Relaxed surfaces of Mg4Ag3AuSb4 (I-4c2)

Miller indices refer to the conventional cell with roughly a = 9.2 Å, c = 12.5 Å. A slab's termination, or an adsorbate's site, needn't be the most stable one. Unless it was free, the lattice is the bulk crystal's, which may come from another functional.

A (001) slab (12 Ag, 4 Au, 16 Mg and 16 Sb atoms), relaxed in r2SCAN+rVV10 with the first 18 atoms held:
48
Lattice="8.9267 0 0 0 8.9267 0 0 0 27.6821" pbc="T T F"
Sb 4.421 2.062 12.273
Sb 8.885 2.402 12.273
Sb 0.042 6.525 12.273
Sb 4.505 6.865 12.273
Mg 6.547 0.047 12.422
Mg 2.084 4.416 12.422
Mg 6.843 4.511 12.422
Mg 2.379 8.879 12.422
Au 0 0 13.841
Au 4.463 4.463 13.841
Mg 4.511 2.084 15.26
Mg 0.047 2.379 15.26
Mg 8.879 6.547 15.26
Mg 4.416 6.843 15.26
Sb 2.402 0.042 15.409
Sb 6.865 4.421 15.409
Sb 2.062 4.505 15.409
Sb 6.525 8.885 15.409
Au 0 0 7.958
Sb 6.382 0.13 8.591
Sb 2.277 4.343 8.569
Sb 6.65 4.584 8.569
Sb 2.544 8.797 8.591
Mg 4.392 2.274 8.668
Mg 4.535 6.653 8.668
Mg 8.832 2.677 8.92
Mg 0.095 6.25 8.92
Ag 2.188 2.088 10.502
Ag 6.598 2.318 10.525
Ag 2.329 6.608 10.525
Ag 6.738 6.839 10.502
Ag 4.463 4.463 10.602
Ag 0 0 10.729
Ag 4.463 4.463 16.953
Ag 0 0 17.08
Ag 6.782 2.135 17.157
Ag 2.376 2.275 17.181
Ag 6.551 6.652 17.181
Ag 2.145 6.792 17.157
Mg 7.14 4.368 18.762
Mg 1.787 4.558 18.762
Mg 2.189 0.072 19.014
Mg 6.737 8.855 19.014
Sb 4.593 1.919 19.091
Sb 0.12 2.187 19.113
Sb 8.806 6.74 19.113
Sb 4.333 7.008 19.091
Au 4.463 4.463 19.724

A (001) slab (12 Ag, 4 Au, 16 Mg and 16 Sb atoms), relaxed in r2SCAN+rVV10 with the first 24 atoms held:
48
Lattice="8.9267 0 0 0 8.9267 0 0 0 26.2629" pbc="T T F"
Ag 0 0 10.521
Ag 6.749 2.178 10.521
Ag 2.286 2.286 10.521
Ag 4.463 4.463 10.521
Ag 6.641 6.641 10.521
Ag 2.178 6.749 10.521
Sb 4.505 2.062 12.273
Sb 0.042 2.402 12.273
Sb 8.885 6.525 12.273
Sb 4.421 6.865 12.273
Mg 2.379 0.047 12.422
Mg 6.843 4.416 12.422
Mg 2.084 4.511 12.422
Mg 6.547 8.879 12.422
Au 0 0 13.841
Au 4.463 4.463 13.841
Mg 4.416 2.084 15.26
Mg 8.879 2.379 15.26
Mg 0.047 6.547 15.26
Mg 4.511 6.843 15.26
Sb 6.525 0.042 15.409
Sb 2.062 4.421 15.409
Sb 6.865 4.505 15.409
Sb 2.402 8.885 15.409
Au 0 0 7.647
Au 4.463 4.463 7.647
Sb 2.458 0.066 8.541
Sb 6.921 4.397 8.541
Sb 2.005 4.53 8.541
Sb 6.469 8.86 8.541
Mg 4.532 2.035 8.8
Mg 0.069 2.429 8.8
Mg 8.858 6.498 8.8
Mg 4.394 6.892 8.8
Ag 0 0 17.185
Ag 2.013 2.089 17.166
Ag 6.476 2.375 17.166
Ag 4.463 4.463 17.185
Ag 2.451 6.552 17.166
Ag 6.914 6.838 17.166
Mg 6.268 0.194 18.823
Mg 1.805 4.269 18.823
Mg 7.122 4.657 18.823
Mg 2.659 8.733 18.823
Sb 8.613 2.174 19.081
Sb 4.15 2.289 19.081
Sb 4.777 6.637 19.081
Sb 0.314 6.753 19.081
